Relaxed structures from a DFT study of a regular Zn-O bond near the interface of amorphous Al2O3 on amorphous InGaZn4O7

They can include metastable forms and reference structures, such as a clean host or a free molecule. Learned potentials proposed many of the starting structures, and made any amorphous part.

A reaction's end (Al52FGa11HIn11O155Zn44), relaxed in r2SCAN:
275
Lattice="11 0 0 0 11 0 0 0 25.5228" pbc="T T T"
O 2.168 0.326 0.002
Al 3.612 1.355 0.06
Zn 3.557 4.393 0.058
Zn 0.546 1.332 0.22
O 5.508 3.888 0.177
O 8.558 7.757 0.18
Al 10.676 4.579 0.358
Zn 2.239 6.977 0.394
Zn 5.084 8.639 0.394
Ga 6.638 0.503 0.524
Zn 10.511 7.906 0.456
O 6.997 9.732 0.588
In 7.561 5.818 0.674
O 3.203 8.849 0.799
Zn 8.612 2.303 1.438
O 2.986 5.603 1.447
O 6.007 7.2 1.438
O 3.948 1.877 1.714
O 10.418 1.557 1.845
O 6.871 1.366 2.13
O 7.759 3.987 2.067
O 10.848 4.472 2.147
O 0.871 7.606 2.096
In 7.745 8.455 2.131
In 5.699 3.2 2.283
Zn 4.457 6.521 2.393
Zn 1.348 5.7 2.591
O 8.694 6.601 2.568
Zn 2.365 8.901 2.642
Zn 10.718 10.895 2.807
O 9.541 9.363 2.96
O 1.67 10.681 3.044
Ga 3.049 0.954 3.063
Zn 0.331 2.776 3.177
O 4.863 4.882 3.331
Zn 10.481 7.682 3.538
In 8.943 4.819 3.647
O 3.797 7.913 3.629
O 6.955 9.591 3.661
O 2.159 2.433 3.813
O 4.404 10.983 3.824
Zn 6.311 0.631 3.869
O 5.506 2.523 4.376
O 1.948 5.466 4.451
Zn 5.275 8.947 4.457
Ga 8.646 10.02 4.613
O 10.2 3.366 4.711
In 3.424 3.843 4.679
O 10.285 0.164 4.799
Zn 5.733 5.753 4.843
O 0.923 8.373 4.854
O 9.956 6.304 5.044
Zn 2.609 7.299 5.082
Zn 1.023 10.317 5.209
O 7.563 5.022 5.275
O 7.678 0.447 5.369
O 6.349 7.386 5.58
Zn 4.298 0.514 5.702
In 0.378 4.822 5.754
O 8.922 8.638 5.802
Zn 9.447 1.575 5.926
Ga 8.123 6.863 5.92
O 4.643 4.666 6.101
O 2.445 0.225 6.172
In 6.464 3.239 6.179
O 5.092 9.767 6.212
O 1.846 3.577 6.642
In 10.752 7.946 6.608
O 3.273 7.734 6.83
Zn 6.658 10.819 6.936
O 5.402 1.472 7.001
Zn 1.552 1.645 7.017
O 8.239 2.5 7.145
Zn 5.366 8.178 7.269
O 0.582 6.16 7.434
Zn 2.827 9.599 7.418
O 0.781 9.49 7.474
O 10.74 1.472 7.597
O 8.742 6.892 7.742
Zn 4.697 5.142 7.98
O 6.278 4.081 8.182
Zn 2.361 6.804 8.22
Ga 2.012 3.832 8.502
O 6.778 9.632 8.455
Zn 4.299 1.181 8.57
Zn 9.757 2.869 8.554
O 5.594 6.786 8.558
Zn 0.088 10.843 8.648
Zn 7.07 2.429 8.804
O 2.605 2.113 8.851
Zn 7.309 5.65 8.858
Zn 10.23 5.711 8.916
O 3.867 10.295 8.912
O 3.122 5.14 9.114
In 8.362 8.514 9.177
O 0.417 3.986 9.387
O 8.784 4.468 9.359
O 9.563 10.136 9.715
O 2.366 7.758 9.84
O 5.806 1.412 9.853
O 8.651 2.043 10.09
Zn 5.697 10.285 10.11
O 10.415 7.106 10.244
O 1.224 10.977 10.276
O 7.531 7.082 10.439
Zn 5.526 7.312 10.412
In 2.87 9.637 10.705
Ga 8.592 0.374 10.829
In 2.227 1.705 10.951
Ga 1.078 7.227 11.006
Ga 8.399 3.662 11.115
Zn 3.505 5.114 11.207
Zn 0.424 4.384 11.326
O 4.751 8.86 11.289
Ga 5.347 2.296 11.415
O 6.576 3.806 11.364
Zn 10.813 9.968 11.402
O 7.205 10.369 11.356
O 3.707 3.217 11.466
O 3.935 0.541 11.556
Zn 8.98 6.919 11.753
O 9.629 4.883 11.855
O 4.962 6.148 11.945
O 1.711 5.748 12.02
O 1.145 8.734 12.025
O 9.822 0.424 12.197
O 0.766 2.651 12.171
Zn 6.468 5.243 12.745
O 9.37 8.634 12.659
O 8.469 2.629 12.911
Zn 4.735 7.825 13.003
Zn 7.72 9.575 13.029
F 2.111 10.867 12.956
Ga 10.201 2.008 13.095
O 5.62 1.665 13.215
Al 3.822 0.455 13.344
O 8.021 6.19 13.601
H 0.991 0.537 13.669
Zn 10.993 8.531 13.669
Zn 9.677 5.192 13.794
O 2.991 7.54 13.868
Al 1.998 6.082 13.992
Ga 7.102 2.407 14.122
Zn 1.619 2.875 14.072
Zn 4.383 3.233 14.053
O 6.335 8.31 14.112
O 2.797 4.488 14.213
O 0.191 6.605 14.195
O 0.345 1.008 14.281
O 3.158 1.75 14.263
O 10.556 3.573 14.402
O 6.228 4.1 14.365
O 4.178 9.982 14.36
O 7.211 10.623 14.619
Al 7.587 7.293 14.942
Al 2.835 8.891 14.969
O 1.155 9.491 14.974
Al 5.76 9.781 15.243
Al 0.338 10.899 15.66
O 7.81 1.884 15.782
O 9.066 7.815 15.816
Al 8.082 0.171 16.011
O 4.368 5.735 16.024
O 1.795 6.013 15.96
Al 0.156 6.715 16.029
O 9.678 10.416 16.015
Al 10.768 3.773 16.133
Al 2.987 4.475 16.13
Al 5.904 4.788 16.06
O 1.507 3.279 16.231
O 4.589 3.273 16.161
O 6.877 6.371 16.253
O 10.065 5.401 16.524
O 5.321 0.175 16.556
O 3.168 8.39 16.621
O 6.329 8.907 16.704
O 7.378 4.148 17.001
Al 9.692 8.928 17.005
O 0.864 0.61 17.07
Al 4.834 1.801 17.099
O 0.287 8.14 17.139
O 9.859 2.854 17.248
Al 3.53 6.516 17.429
Al 1.632 2.046 17.524
Al 7.954 2.535 17.536
Al 8.505 5.4 17.508
O 7.706 0.011 17.756
Al 6.421 7.476 17.811
O 3.28 1.54 17.931
O 3.062 4.748 17.923
Al 1.894 8.622 17.864
Al 6.048 10.249 17.986
O 6.155 2.328 18.213
O 5.039 6.556 18.453
O 7.794 6.632 18.581
O 2.436 7.191 18.662
O 9.451 9.428 18.692
O 2.176 10.05 18.82
O 1.094 2.972 18.918
O 8.774 1.91 19.103
Al 10.191 3.084 19.102
O 9.172 4.592 19.065
O 5.975 8.827 19.094
Al 3.303 0.344 19.244
O 5.059 0.128 19.335
Al 8.916 0.145 19.256
Al 2.509 4.21 19.485
Al 5.736 3.101 19.723
O 3.935 3.119 20.099
O 6.461 4.693 20.058
O 1.133 5.305 20.088
Al 5.197 5.932 20.1
Al 9.996 8.5 20.079
Al 8.197 5.623 20.15
O 0.725 8.416 20.152
O 10.657 0.259 20.27
Al 2.023 6.965 20.362
Al 1.162 10.153 20.429
O 9.356 6.98 20.486
Al 5.034 8.646 20.588
O 7.737 10.814 20.574
O 3.571 5.585 20.652
O 2.433 0.421 20.79
Al 6.082 0.348 20.866
O 10.525 3.036 20.94
O 3.303 8.345 20.998
O 5.89 2.071 21.152
O 5.852 7.162 21.207
Al 0.568 4.362 21.434
Al 10.729 1.436 21.677
O 9.507 9.188 21.655
O 5.291 9.988 21.678
Al 4.238 2.64 21.849
O 8.364 5.542 22.032
O 2.188 3.759 22.055
O 1.829 6.646 22.162
Al 9.023 7.291 22.206
Al 8.391 10.487 22.241
O 0.939 10.071 22.368
O 9.222 1.134 22.533
Al 3.282 5.338 22.527
Al 2.34 0.321 22.588
O 3.949 1.152 22.772
O 4.709 4.087 22.821
Al 2.97 8.075 22.773
O 1.056 1.619 22.939
O 6.828 0.324 23.02
O 10.783 4.808 22.976
O 7.628 7.936 23.022
Al 5.969 7.22 23.102
O 4.205 6.83 23.179
O 10.432 7.494 23.29
O 7.543 3.378 23.409
Al 8.947 4.578 23.351
Al 10.608 9.312 23.39
Al 5.063 10.571 23.403
O 3.247 9.853 23.505
Al 7.891 1.66 23.569
Al 0.815 6.357 23.679
Al 1.637 3.264 23.786
O 8.958 9.951 23.907
Al 6.031 4.216 24.012
O 2.27 5.09 24.102
O 5.746 8.868 24.107
O 6.53 5.878 24.222
O 1.933 7.869 24.249
Al 7.694 8.892 24.568
O 3.019 2.739 24.765
Al 2.114 9.576 25.032
O 5.039 0.418 25.098
O 0.389 3.158 25.12
O 9.069 4.734 25.133
O 0.29 9.544 25.102
O 8.016 1.476 25.294
O 0.335 6.147 25.444

A reaction's end (Al52FGa11HIn11O155Zn44), relaxed in r2SCAN:
275
Lattice="11 0 0 0 11 0 0 0 25.5228" pbc="T T T"
O 2.158 0.314 0.016
Al 3.602 1.345 0.069
Zn 3.55 4.371 0.069
Zn 0.536 1.317 0.23
O 5.495 3.851 0.185
O 8.566 7.766 0.185
Al 10.665 4.572 0.365
Zn 2.245 6.955 0.383
Zn 5.083 8.639 0.391
Ga 6.632 0.501 0.516
Zn 10.516 7.904 0.474
O 6.993 9.731 0.583
In 7.568 5.821 0.674
O 3.201 8.836 0.797
Zn 8.614 2.291 1.449
O 6.009 7.199 1.434
O 2.99 5.594 1.452
O 3.946 1.864 1.722
O 10.419 1.548 1.86
O 6.868 1.359 2.127
O 7.76 3.977 2.071
O 0.871 7.597 2.095
In 7.747 8.453 2.127
O 10.847 4.467 2.155
In 5.698 3.189 2.289
Zn 4.467 6.51 2.393
Zn 1.351 5.694 2.592
O 8.687 6.592 2.565
Zn 2.37 8.887 2.644
Zn 10.741 10.884 2.816
O 9.549 9.359 2.95
O 1.684 10.667 3.048
Ga 3.055 0.941 3.076
Zn 0.341 2.768 3.18
O 4.875 4.873 3.34
Zn 10.489 7.682 3.545
In 8.949 4.812 3.644
O 3.808 7.903 3.628
O 6.961 9.581 3.662
O 2.166 2.425 3.821
O 4.42 10.969 3.824
Zn 6.327 0.613 3.858
O 5.498 2.504 4.395
O 1.961 5.456 4.448
Zn 5.273 8.95 4.458
Ga 8.662 10.016 4.602
O 10.206 3.354 4.717
In 3.435 3.836 4.69
O 10.303 0.154 4.801
O 0.938 8.358 4.849
Zn 5.747 5.749 4.852
O 9.969 6.29 5.036
Zn 2.62 7.288 5.08
Zn 1.031 10.302 5.25
O 7.577 5.011 5.283
O 7.69 0.44 5.358
O 6.372 7.384 5.578
Zn 4.346 0.544 5.694
In 0.391 4.814 5.75
O 8.95 8.63 5.776
Zn 9.465 1.575 5.91
Ga 8.147 6.863 5.917
O 4.665 4.655 6.112
O 2.489 0.24 6.156
In 6.486 3.235 6.185
O 5.095 9.765 6.221
O 1.872 3.58 6.634
In 10.77 7.938 6.612
O 3.305 7.725 6.822
Zn 6.688 10.801 6.934
O 5.449 1.462 7.028
Zn 1.58 1.646 7.002
O 8.245 2.461 7.153
Zn 5.418 8.168 7.27
O 0.617 6.154 7.423
O 0.818 9.51 7.418
Zn 2.908 9.608 7.364
O 10.763 1.488 7.569
O 8.788 6.915 7.729
Zn 4.727 5.118 7.994
O 6.305 4.053 8.2
Zn 2.402 6.784 8.205
O 6.816 9.611 8.45
Zn 9.768 2.866 8.53
Ga 2.034 3.829 8.495
O 5.627 6.764 8.55
Zn 4.324 1.193 8.578
Zn 0.097 10.845 8.602
O 2.632 2.111 8.836
Zn 7.07 2.379 8.803
Zn 7.338 5.645 8.852
Zn 10.283 5.739 8.921
O 3.924 10.298 8.899
O 3.15 5.123 9.121
In 8.421 8.52 9.197
O 8.848 4.485 9.293
O 0.447 3.977 9.386
O 9.583 10.182 9.703
O 2.381 7.718 9.83
O 5.775 1.419 9.921
O 8.647 2.075 10.114
Zn 5.725 10.252 10.112
O 10.436 7.192 10.198
O 1.245 10.986 10.202
O 7.564 7.074 10.427
Zn 5.563 7.281 10.412
In 2.9 9.594 10.633
Ga 8.615 0.387 10.831
In 2.269 1.68 10.928
Ga 1.081 7.251 11.011
Ga 8.486 3.754 11.067
Zn 3.498 5.085 11.229
O 6.675 3.968 11.293
Zn 0.455 4.364 11.321
O 4.785 8.818 11.275
O 7.22 10.389 11.343
Ga 5.505 2.471 11.41
O 3.77 3.173 11.447
Zn 10.906 10.089 11.403
O 3.676 0.313 11.728
O 9.689 4.994 11.785
Zn 9.013 6.976 11.755
O 4.945 6.139 11.939
O 1.699 5.74 12.003
O 1.213 8.789 11.997
O 9.832 0.472 12.216
O 0.843 2.641 12.171
O 9.339 8.717 12.605
Zn 6.488 5.324 12.744
O 8.657 2.877 12.972
Zn 4.635 7.789 13.004
Zn 7.655 9.585 13.026
O 5.849 1.888 13.139
Ga 10.297 2.031 13.062
F 1.581 0.12 13.191
Al 3.311 0.243 13.438
O 8.049 6.242 13.578
Zn 10.97 8.604 13.577
Zn 9.645 5.14 13.761
O 2.913 7.413 13.922
Zn 4.48 3.156 13.988
Al 1.875 5.969 13.96
Ga 7.248 2.58 14.123
Zn 1.738 2.88 14.064
O 0.132 6.723 14.09
O 6.268 8.289 14.126
O 2.941 4.512 14.175
O 3.249 1.706 14.298
O 10.902 3.856 14.372
O 6.316 4.214 14.389
O 3.993 9.875 14.406
O 7.135 10.601 14.631
O 10.746 1.329 14.734
Al 7.569 7.296 14.934
Al 2.726 8.733 15.035
O 1.087 9.434 14.973
Al 5.663 9.77 15.237
H 10.473 1.947 15.448
Al 0.302 10.873 15.613
O 7.883 1.903 15.78
O 9.092 7.831 15.771
O 1.408 5.714 15.89
Al 10.875 6.822 15.893
Al 8.062 0.163 15.973
O 1.823 3.19 16.137
O 4.681 3.28 16.134
Al 0.251 4.196 16.105
Al 3.139 4.411 16.11
Al 5.92 4.801 16.068
O 4.375 5.772 16.073
O 9.634 10.388 16.055
O 6.933 6.353 16.284
O 9.902 5.442 16.433
O 5.224 0.151 16.537
O 3.053 8.228 16.666
O 6.257 8.889 16.711
O 0.939 0.487 17.026
Al 9.664 8.928 17.027
Al 4.689 1.771 17.059
O 7.327 4.082 17.057
O 10.607 2.961 17.182
O 0.224 8.097 17.156
Al 1.432 2.074 17.47
Al 7.672 2.405 17.544
Al 8.454 5.372 17.475
Al 3.574 6.507 17.528
O 7.608 0.077 17.721
O 3.178 1.552 17.91
O 3.076 4.765 17.914
Al 6.436 7.492 17.859
Al 1.802 8.55 17.939
Al 5.977 10.25 17.974
O 6.012 2.275 18.243
O 5.065 6.572 18.52
O 7.795 6.611 18.596
O 2.426 7.145 18.72
O 9.364 9.429 18.689
O 8.908 1.926 18.778
O 2.156 10.003 18.836
O 1.22 2.914 19.043
Al 10.306 3.136 18.986
O 9.196 4.572 18.997
O 6.005 8.846 19.122
Al 8.919 0.176 19.203
Al 3.216 0.365 19.206
O 4.977 0.098 19.32
Al 2.51 4.168 19.464
Al 5.669 3.106 19.749
O 3.91 3.129 20.117
O 6.463 4.667 20.061
O 1.145 5.274 20.104
Al 8.239 5.58 20.128
O 0.686 8.409 20.114
Al 9.951 8.489 20.061
O 10.614 0.257 20.239
Al 5.217 5.923 20.16
Al 2.023 6.925 20.402
Al 1.13 10.14 20.42
O 9.375 6.947 20.481
O 7.728 10.94 20.532
Al 5.022 8.647 20.598
O 3.585 5.585 20.694
O 2.385 0.42 20.784
Al 6.031 0.354 20.814
O 10.483 3.026 20.887
O 3.294 8.336 21.019
O 5.842 2.062 21.158
O 5.85 7.174 21.241
Al 0.573 4.301 21.424
Al 10.71 1.44 21.646
O 9.426 9.177 21.615
O 5.3 9.996 21.674
Al 4.173 2.644 21.869
O 8.368 5.513 22.017
O 2.202 3.725 22.081
O 1.822 6.635 22.182
Al 9.006 7.275 22.194
Al 8.371 10.518 22.21
O 0.896 10.061 22.349
O 9.213 1.146 22.523
Al 2.307 0.31 22.578
Al 3.28 5.327 22.554
O 3.915 1.139 22.775
O 4.7 4.076 22.841
Al 2.965 8.067 22.791
O 1.023 1.614 22.931
O 6.827 0.32 23.038
O 10.79 4.766 22.97
Al 5.96 7.212 23.13
O 7.63 7.887 23.061
O 4.195 6.822 23.211
Al 8.947 4.557 23.345
O 10.424 7.49 23.266
O 7.536 3.367 23.416
Al 10.591 9.305 23.395
Al 5.055 10.58 23.397
O 3.224 9.846 23.502
Al 7.89 1.653 23.58
Al 0.797 6.346 23.68
Al 1.612 3.254 23.801
O 8.948 9.952 23.879
Al 6.025 4.196 24.027
O 2.256 5.08 24.119
O 5.738 8.871 24.1
O 6.513 5.859 24.244
O 1.915 7.863 24.257
Al 7.697 8.894 24.564
O 2.994 2.724 24.776
Al 2.104 9.568 25.039
O 5.03 0.417 25.097
O 0.371 3.144 25.136
O 9.065 4.73 25.127
O 0.277 9.543 25.101
O 8.025 1.468 25.302
O 0.319 6.141 25.442

A reaction's end (Al52FGa11HIn11O155Zn44), relaxed in HSE06:
275
Lattice="11 0 0 0 11 0 0 0 25.5228" pbc="T T T"
Al 3.623 1.346 0.025
Zn 3.564 4.385 0.038
Zn 0.56 1.337 0.187
O 5.514 3.876 0.166
O 8.565 7.756 0.172
Al 10.691 4.582 0.331
Zn 2.234 6.979 0.376
Zn 10.52 7.901 0.426
Zn 5.093 8.633 0.375
Ga 6.648 0.495 0.501
O 7.007 9.726 0.57
In 7.581 5.824 0.668
O 3.205 8.841 0.773
Zn 8.626 2.29 1.417
O 2.999 5.607 1.421
O 6.02 7.198 1.421
O 3.957 1.858 1.684
O 10.44 1.548 1.827
O 6.877 1.359 2.104
O 7.777 3.979 2.057
O 10.872 4.471 2.115
O 0.877 7.592 2.085
In 7.753 8.451 2.109
In 5.723 3.191 2.258
Zn 4.466 6.517 2.373
Zn 1.368 5.69 2.572
O 8.674 6.588 2.555
Zn 2.366 8.901 2.618
Zn 10.734 10.89 2.808
O 9.54 9.358 2.944
Ga 3.059 0.954 3.041
O 1.687 10.685 3.017
Zn 0.344 2.785 3.152
O 4.878 4.87 3.3
Zn 10.487 7.684 3.522
In 8.949 4.816 3.634
O 3.8 7.907 3.612
O 6.96 9.576 3.634
O 4.411 0.008 3.829
O 2.187 2.443 3.791
Zn 6.317 0.637 3.852
O 5.549 2.538 4.354
O 1.965 5.446 4.442
Zn 5.287 8.936 4.435
In 3.453 3.847 4.627
Ga 8.642 9.998 4.594
O 10.216 3.382 4.684
O 10.272 0.148 4.79
Zn 5.758 5.708 4.832
O 0.925 8.363 4.84
O 9.972 6.284 5.02
Zn 2.61 7.301 5.065
O 7.584 5.007 5.27
Zn 0.987 10.299 5.263
O 7.673 0.414 5.358
O 6.348 7.36 5.553
Zn 4.264 0.476 5.71
In 0.398 4.808 5.737
O 8.928 8.606 5.767
Zn 9.428 1.542 5.934
Ga 8.12 6.844 5.897
O 4.644 4.63 6.08
O 2.418 0.226 6.2
In 6.451 3.208 6.182
O 5.078 9.736 6.193
In 10.746 7.904 6.571
O 1.813 3.581 6.697
O 3.247 7.716 6.833
Zn 6.623 10.804 6.914
O 5.369 1.456 7.003
Zn 1.548 1.659 7.054
O 8.206 2.461 7.146
Zn 5.335 8.129 7.229
O 0.563 6.146 7.415
O 0.743 9.473 7.414
Zn 2.805 9.584 7.422
O 10.718 1.466 7.593
O 8.728 6.882 7.717
Zn 4.684 5.111 7.966
O 6.266 4.052 8.178
Zn 2.335 6.776 8.223
O 6.772 9.639 8.443
O 5.592 6.753 8.531
Zn 4.261 1.19 8.586
Zn 9.743 2.845 8.573
Ga 1.98 3.822 8.556
Zn 0.052 10.811 8.607
Zn 7.054 2.404 8.809
Zn 7.316 5.623 8.828
O 2.575 2.113 8.921
Zn 10.245 5.699 8.944
O 3.866 10.29 8.902
O 3.121 5.122 9.122
In 8.331 8.496 9.118
O 0.401 4.011 9.44
O 8.788 4.444 9.356
O 9.521 10.11 9.674
O 2.343 7.746 9.833
O 5.749 1.432 9.892
O 8.617 2.027 10.116
Zn 5.676 10.246 10.089
O 10.444 7.116 10.238
O 1.218 10.943 10.193
O 7.532 7.076 10.393
Zn 5.525 7.258 10.394
In 2.869 9.609 10.672
Ga 8.552 0.326 10.788
In 2.182 1.649 11.027
Ga 1.087 7.227 11.033
Ga 8.444 3.672 11.131
Zn 3.47 5.095 11.242
O 4.745 8.808 11.24
Zn 10.849 9.986 11.349
Ga 5.408 2.438 11.381
O 6.629 3.86 11.389
Zn 0.396 4.393 11.418
O 7.156 10.367 11.352
O 3.717 3.183 11.495
O 3.753 0.372 11.646
Zn 8.976 6.942 11.701
O 9.592 4.959 11.858
O 4.947 6.129 11.956
O 1.163 8.745 12.035
O 0.691 2.627 12.138
O 1.706 5.761 12.061
O 9.737 0.32 12.187
O 9.337 8.61 12.654
F 1.479 0.134 12.821
Zn 6.472 5.285 12.784
O 8.546 2.677 12.954
Zn 4.721 7.835 12.981
Zn 7.713 9.586 13.025
O 5.677 1.65 13.142
Ga 10.207 1.848 13.055
Al 4.141 0.578 13.342
O 7.977 6.232 13.648
Zn 10.948 8.537 13.652
H 1.397 10.535 13.702
Zn 9.629 5.29 13.819
O 2.995 7.579 13.906
Ga 7.147 2.432 14.127
Zn 1.529 2.772 14.145
Zn 4.327 3.277 14.067
Al 2.017 6.092 14.066
O 6.303 8.34 14.111
O 3.165 1.722 14.155
O 2.768 4.472 14.258
O 0.278 6.755 14.308
O 4.207 10.052 14.309
O 10.776 3.993 14.441
O 6.204 4.069 14.36
O 0.009 1.435 14.603
O 7.2 10.637 14.624
O 1.235 9.831 14.724
Al 2.856 8.992 14.931
Al 7.533 7.334 14.984
Al 5.758 9.782 15.256
Al 0.277 0.116 15.644
O 7.792 1.889 15.799
O 8.974 7.875 15.865
Al 8.081 0.177 16.014
O 9.686 10.444 16.002
Al 5.917 4.788 16.066
O 4.359 5.681 16.058
O 1.877 6.017 16.058
Al 0.259 6.728 16.109
O 4.593 3.232 16.162
Al 10.837 3.852 16.153
Al 3.005 4.41 16.168
O 6.785 6.397 16.243
O 1.547 3.253 16.302
O 5.333 0.179 16.565
O 3.137 8.547 16.571
O 10.152 5.489 16.684
O 6.285 8.898 16.706
O 7.427 4.189 16.975
O 0.348 8.266 17.023
Al 9.707 8.969 16.983
O 0.921 0.551 17.124
Al 4.86 1.792 17.136
O 9.874 2.949 17.248
Al 7.992 2.576 17.518
Al 3.49 6.432 17.453
Al 1.645 2.015 17.577
Al 8.58 5.381 17.581
Al 6.401 7.453 17.797
Al 1.929 8.696 17.839
O 7.718 10.963 17.752
O 3.307 1.537 17.971
O 3.086 4.697 17.976
Al 6.059 10.231 17.985
O 6.191 2.362 18.215
O 5.003 6.569 18.466
O 7.767 6.599 18.583
O 2.405 7.217 18.614
O 9.497 9.425 18.686
O 2.224 10.049 18.879
O 8.82 1.882 19.046
O 1.102 2.944 18.965
Al 10.206 3.082 19.111
O 9.152 4.569 19.134
O 5.988 8.817 19.094
Al 8.938 0.127 19.238
O 5.098 0.137 19.337
Al 3.339 0.349 19.283
Al 2.521 4.181 19.54
Al 5.751 3.096 19.735
O 3.958 3.092 20.135
O 6.447 4.692 20.073
O 1.131 5.307 20.073
Al 5.188 5.929 20.097
Al 10.009 8.506 20.084
Al 8.166 5.634 20.172
O 0.735 8.416 20.161
O 10.678 0.252 20.28
Al 2.022 6.969 20.334
Al 1.183 10.153 20.446
O 9.331 6.999 20.478
O 3.566 5.567 20.642
Al 5.051 8.633 20.579
O 7.772 10.811 20.57
O 2.452 0.428 20.816
Al 6.119 0.334 20.869
O 10.517 3.034 20.952
O 3.323 8.321 20.979
O 5.93 2.06 21.157
O 5.862 7.149 21.203
Al 0.552 4.375 21.423
Al 10.748 1.434 21.674
O 9.526 9.188 21.66
O 5.307 9.979 21.664
Al 4.294 2.614 21.864
O 2.167 3.776 22.032
O 8.364 5.555 22.036
O 1.837 6.641 22.14
Al 9.03 7.298 22.202
Al 8.419 10.491 22.238
O 0.954 10.075 22.376
O 9.242 1.132 22.536
Al 3.277 5.328 22.509
Al 2.353 0.322 22.602
Al 2.985 8.058 22.75
O 3.974 1.139 22.785
O 4.715 4.073 22.826
O 1.071 1.622 22.933
O 6.846 0.317 22.998
O 10.775 4.823 22.963
O 7.635 7.933 23.017
Al 5.979 7.21 23.093
O 4.216 6.813 23.163
Al 8.95 4.588 23.348
O 10.441 7.492 23.279
O 7.555 3.38 23.405
Al 10.622 9.306 23.38
Al 5.075 10.553 23.389
O 3.266 9.835 23.481
Al 7.901 1.66 23.551
Al 0.824 6.355 23.655
Al 1.643 3.267 23.762
O 8.971 9.945 23.902
Al 6.042 4.215 24.01
O 2.274 5.085 24.082
O 5.756 8.859 24.092
O 6.54 5.874 24.223
O 1.945 7.861 24.219
Al 7.704 8.888 24.556
O 3.014 2.735 24.752
Al 2.126 9.565 24.998
O 5.053 0.404 25.082
O 0.392 3.162 25.09
O 9.077 4.74 25.127
O 0.305 9.53 25.086
O 8.017 1.472 25.272
O 0.347 6.148 25.419
O 2.178 0.32 25.466
